Relaxed structures: Pnma CuSbS2(001) on Fm-3m NaCl(100)

2 cells of CuSbS2(001) on 3 of NaCl(100), with [010] along [011]; the film is strained by +4.2% and −2.5% in the plane and −1.6% along its normal. The learned potential PET-MAD placed the film on the substrate, for up to three pairs of terminations. DFT then relaxed up to 6 Å on each side of the interface, with the rest of the substrate held and the rest of the film rigid, and the same atoms of each slab alone.

The interface (21 Cl, 16 Cu, 21 Na, 32 S and 16 Sb atoms), relaxed in r2SCAN+rVV10:
106
Lattice="3.9255 0 0 0 11.7764 0 0 0 60.48" pbc="T T F"
Cl 1.966 1.96 7.255
Cl 1.966 5.886 7.255
Cl 1.966 9.811 7.255
Na 0.003 -0.001 7.361
Na 0.003 3.925 7.361
Na 0.003 7.85 7.361
Cl 0.003 -0.001 10.1
Na 1.974 1.968 10.069
Cl 0.003 3.925 10.1
Na 1.974 5.893 10.069
Cl 0.003 7.85 10.1
Na 1.974 9.819 10.069
Na 0 0 12.867
Cl 1.963 1.963 12.867
Na 0 3.925 12.867
Cl 1.963 5.888 12.867
Na 0 7.851 12.867
Cl 1.963 9.814 12.867
Cl 0 0 15.643
Na 1.963 1.963 15.643
Cl 0 3.925 15.643
Na 1.963 5.888 15.643
Cl 0 7.851 15.643
Na 1.963 9.814 15.643
Na 0 0 18.418
Cl 1.963 1.963 18.418
Na 0 3.925 18.418
Cl 1.963 5.888 18.418
Na 0 7.851 18.418
Cl 1.963 9.814 18.418
Cl 3.919 11.773 21.098
Na 1.956 1.976 21.19
Cl 3.919 3.935 21.233
Cl 3.92 7.84 21.246
Na 1.957 9.786 21.199
Na 1.957 5.896 21.262
Na 3.914 11.755 23.733
Cl 1.952 1.889 23.954
Na 3.914 3.805 24.041
Cl 1.951 9.869 23.966
Cl 1.95 5.891 24.099
Na 3.914 7.965 24.122
Sb 3.908 5.697 26.943
Sb 3.906 11.721 26.94
S 3.907 8.068 27.193
S 3.906 2.261 27.386
Cu 1.944 8.71 28.206
Cu 1.944 2.881 28.341
S 1.944 10.964 28.412
S 1.945 5.136 28.485
S 1.939 2.199 30.512
S 1.939 8.131 30.472
Cu 1.94 5.87 30.646
Cu 1.94 11.702 30.572
S 3.904 5.154 31.622
S 3.904 11.043 31.622
Sb 3.899 2.755 32.108
Sb 3.899 8.643 32.108
Sb 1.935 0.202 33.9
Sb 1.935 6.09 33.9
S 1.943 3.692 34.389
S 1.943 9.58 34.389
Cu 3.906 3.006 35.406
Cu 3.906 8.894 35.406
S 3.901 0.738 35.504
S 3.901 6.626 35.504
S 3.903 3.68 37.597
S 3.903 9.568 37.597
Cu 3.905 0.062 37.691
Cu 3.905 5.95 37.691
S 1.941 0.744 38.712
S 1.941 6.633 38.712
Sb 1.943 3.143 39.203
Sb 1.943 9.032 39.203
Sb 3.91 5.698 41.001
Sb 3.91 11.586 41.001
S 3.901 2.208 41.489
S 3.901 8.096 41.489
Cu 1.938 2.895 42.507
Cu 1.938 8.783 42.507
S 1.944 5.163 42.604
S 1.944 11.051 42.604
S 1.941 2.218 44.693
S 1.941 8.106 44.693
Cu 1.939 5.836 44.794
Cu 1.939 11.724 44.794
S 3.904 5.154 45.81
S 3.904 11.043 45.81
Sb 3.899 2.755 46.296
Sb 3.899 8.643 46.296
Sb 1.935 0.202 48.089
Sb 1.935 6.09 48.089
S 1.943 3.692 48.577
S 1.943 9.58 48.577
Cu 3.905 3.01 49.565
Cu 3.905 8.898 49.565
S 3.899 0.737 49.675
S 3.899 6.625 49.675
S 3.901 3.71 51.746
S 3.901 9.598 51.746
Cu 3.921 0.079 51.865
Cu 3.921 5.967 51.865
S 1.954 0.712 52.855
S 1.954 6.6 52.855
Sb 1.939 3.034 53.269
Sb 1.939 8.922 53.269

The strained slab of Pnma CuSbS2(001) alone (16 Cu, 32 S and 16 Sb atoms), relaxed in r2SCAN+rVV10:
64
Lattice="3.9255 0 0 0 11.7764 0 0 0 40.32" pbc="T T F"
Sb 3.903 5.796 6.962
Sb 3.903 11.684 6.962
S 3.903 2.224 7.406
S 3.903 8.112 7.405
Cu 1.94 2.853 8.376
Cu 1.94 8.74 8.376
S 1.94 5.103 8.477
S 1.94 10.991 8.477
S 1.935 2.2 10.562
Cu 1.937 5.816 10.649
S 1.935 8.088 10.562
Cu 1.937 11.704 10.649
S 3.9 5.137 11.679
S 3.9 11.025 11.679
Sb 3.896 2.737 12.165
Sb 3.896 8.625 12.165
Sb 1.931 0.184 13.958
Sb 1.931 6.072 13.958
S 1.94 3.674 14.447
S 1.94 9.562 14.447
Cu 3.902 2.988 15.463
Cu 3.902 8.876 15.463
S 3.898 0.72 15.561
S 3.898 6.609 15.561
Cu 3.902 0.044 17.748
S 3.9 3.662 17.655
Cu 3.902 5.932 17.748
S 3.9 9.55 17.655
S 1.938 0.727 18.769
S 1.938 6.615 18.769
Sb 1.94 3.126 19.26
Sb 1.94 9.014 19.26
Sb 3.907 5.68 21.059
Sb 3.907 11.568 21.059
S 3.898 2.19 21.547
S 3.898 8.078 21.547
Cu 1.934 2.877 22.564
Cu 1.934 8.765 22.564
S 1.94 5.145 22.662
S 1.94 11.033 22.662
S 1.938 2.2 24.75
S 1.938 8.088 24.75
Cu 1.935 5.818 24.852
Cu 1.935 11.706 24.852
S 3.9 5.137 25.868
S 3.9 11.025 25.868
Sb 3.896 2.737 26.353
Sb 3.896 8.625 26.353
Sb 1.931 0.184 28.146
Sb 1.931 6.072 28.146
S 1.94 3.674 28.635
S 1.94 9.562 28.635
Cu 3.901 2.992 29.623
Cu 3.901 8.88 29.623
S 3.895 0.719 29.733
S 3.895 6.607 29.733
S 3.898 3.692 31.803
S 3.898 9.58 31.803
Cu 3.918 0.061 31.923
Cu 3.918 5.949 31.923
S 1.95 0.694 32.913
S 1.95 6.582 32.913
Sb 1.936 3.016 33.326
Sb 1.936 8.904 33.326

The interface (21 Cl, 16 Cu, 21 Na, 32 S and 16 Sb atoms), relaxed in r2SCAN+rVV10:
106
Lattice="3.9255 0 0 0 11.7764 0 0 0 60.48" pbc="T T F"
Cl 1.966 1.96 7.238
Cl 1.966 5.886 7.238
Cl 1.966 9.811 7.238
Na 0.003 -0.001 7.343
Na 0.003 3.925 7.343
Na 0.003 7.85 7.343
Cl 0.003 -0.001 10.083
Na 1.974 1.968 10.051
Cl 0.003 3.925 10.083
Na 1.974 5.893 10.051
Cl 0.003 7.85 10.083
Na 1.974 9.819 10.051
Na 0 0 12.85
Cl 1.963 1.963 12.85
Na 0 3.925 12.85
Cl 1.963 5.888 12.85
Na 0 7.851 12.85
Cl 1.963 9.814 12.85
Cl 0 0 15.625
Na 1.963 1.963 15.625
Cl 0 3.925 15.625
Na 1.963 5.888 15.625
Cl 0 7.851 15.625
Na 1.963 9.814 15.625
Na 0 0 18.401
Cl 1.963 1.963 18.401
Na 0 3.925 18.401
Cl 1.963 5.888 18.401
Na 0 7.851 18.401
Cl 1.963 9.814 18.401
Cl 0.013 0.014 21.199
Na 1.976 1.966 21.214
Cl 0.013 3.92 21.153
Na 1.977 5.905 21.159
Cl 0.014 7.867 21.163
Na 1.976 9.818 21.204
Na 0.027 0.017 23.944
Na 0.028 3.962 23.856
Cl 1.994 5.913 23.899
Na 0.03 7.848 23.92
Cl 1.993 9.807 24.006
Cl 1.987 2.001 24.079
S 0.066 4.979 26.694
S 0.067 10.968 26.828
Cu 0.072 2.855 27.338
S 2.034 7.85 27.475
Cu 0.072 8.827 27.514
S 2.034 2.029 27.917
Sb 2.031 5.548 28.24
Sb 2.031 11.42 28.411
Sb 0.069 2.938 30.288
Sb 0.069 8.79 30.298
S 0.072 6.424 30.744
S 0.072 0.55 30.768
Cu 2.036 5.774 31.779
Cu 2.036 11.662 31.779
S 2.032 3.506 31.877
S 2.032 9.395 31.877
S 2.034 0.56 33.971
S 2.034 6.448 33.971
Cu 2.036 2.83 34.064
Cu 2.036 8.719 34.064
S 0.072 3.513 35.085
S 0.072 9.401 35.085
Sb 0.074 0.024 35.576
Sb 0.074 5.912 35.576
Sb 2.041 2.578 37.374
Sb 2.041 8.466 37.374
S 2.032 4.976 37.863
S 2.032 10.864 37.863
Cu 0.068 5.663 38.88
Cu 0.068 11.552 38.88
S 0.074 2.043 38.978
S 0.074 7.931 38.978
S 0.072 4.986 41.066
S 0.072 10.874 41.066
Cu 0.069 2.716 41.168
Cu 0.069 8.604 41.168
S 2.034 2.035 42.183
S 2.034 7.923 42.183
Sb 2.03 5.523 42.669
Sb 2.03 11.411 42.669
Sb 0.065 2.97 44.462
Sb 0.065 8.859 44.462
S 0.074 0.572 44.951
S 0.074 6.46 44.951
Cu 2.036 5.774 45.967
Cu 2.036 11.662 45.967
S 2.032 3.506 46.066
S 2.032 9.395 46.066
S 2.034 0.56 48.159
S 2.034 6.448 48.159
Cu 2.036 2.83 48.253
Cu 2.036 8.719 48.253
S 0.072 3.479 49.245
S 0.072 9.367 49.245
Sb 0.07 5.856 49.716
Sb 0.07 11.744 49.716
Sb 2.037 2.532 51.703
Sb 2.037 8.421 51.703
S 2.034 4.894 52.268
S 2.034 10.783 52.268
Cu 0.073 5.828 52.592
Cu 0.073 11.716 52.592
S 0.071 2.049 53.289
S 0.071 7.938 53.289

The strained slab of Pnma CuSbS2(001) alone (16 Cu, 32 S and 16 Sb atoms), relaxed in r2SCAN+rVV10:
64
Lattice="3.9255 0 0 0 11.7764 0 0 0 40.32" pbc="T T F"
S 0.079 5.094 6.872
S 0.079 10.982 6.872
Cu 0.079 2.981 7.576
Cu 0.078 8.869 7.576
S 2.041 2.055 7.906
S 2.041 7.943 7.906
Sb 2.041 5.577 8.463
Sb 2.042 11.466 8.463
Sb 0.075 2.969 10.446
Sb 0.075 8.858 10.446
S 0.079 0.59 10.896
S 0.079 6.478 10.896
Cu 2.043 5.833 11.921
Cu 2.043 11.722 11.921
S 2.038 3.566 12.02
S 2.038 9.454 12.02
S 2.04 0.619 14.113
S 2.04 6.507 14.113
Cu 2.043 2.889 14.207
Cu 2.043 8.777 14.207
S 0.078 3.572 15.227
S 0.078 9.46 15.227
Sb 0.08 0.083 15.718
Sb 0.08 5.971 15.718
Sb 2.047 2.637 17.517
Sb 2.047 8.525 17.517
S 2.038 5.035 18.005
S 2.038 10.923 18.005
Cu 0.075 5.722 19.022
Cu 0.075 11.611 19.022
S 0.081 2.102 19.12
S 0.081 7.99 19.12
S 0.078 5.045 21.208
S 0.078 10.933 21.208
Cu 0.076 2.775 21.31
Cu 0.076 8.663 21.31
S 2.041 2.094 22.326
S 2.041 7.982 22.326
Sb 2.037 5.582 22.812
Sb 2.037 11.47 22.812
Sb 0.072 3.03 24.604
Sb 0.072 8.918 24.604
S 0.08 0.631 25.093
S 0.08 6.519 25.093
Cu 2.043 5.833 26.11
Cu 2.043 11.722 26.11
S 2.038 3.566 26.208
S 2.038 9.454 26.208
S 2.04 0.619 28.301
S 2.04 6.507 28.301
Cu 2.043 2.889 28.395
Cu 2.043 8.777 28.395
S 0.079 3.538 29.388
S 0.079 9.426 29.388
Sb 0.076 0.027 29.858
Sb 0.076 5.915 29.858
Sb 2.043 2.591 31.845
Sb 2.043 8.48 31.845
S 2.041 4.953 32.41
S 2.041 10.842 32.41
Cu 0.079 5.887 32.734
Cu 0.079 11.775 32.734
S 0.078 2.108 33.432
S 0.078 7.997 33.432
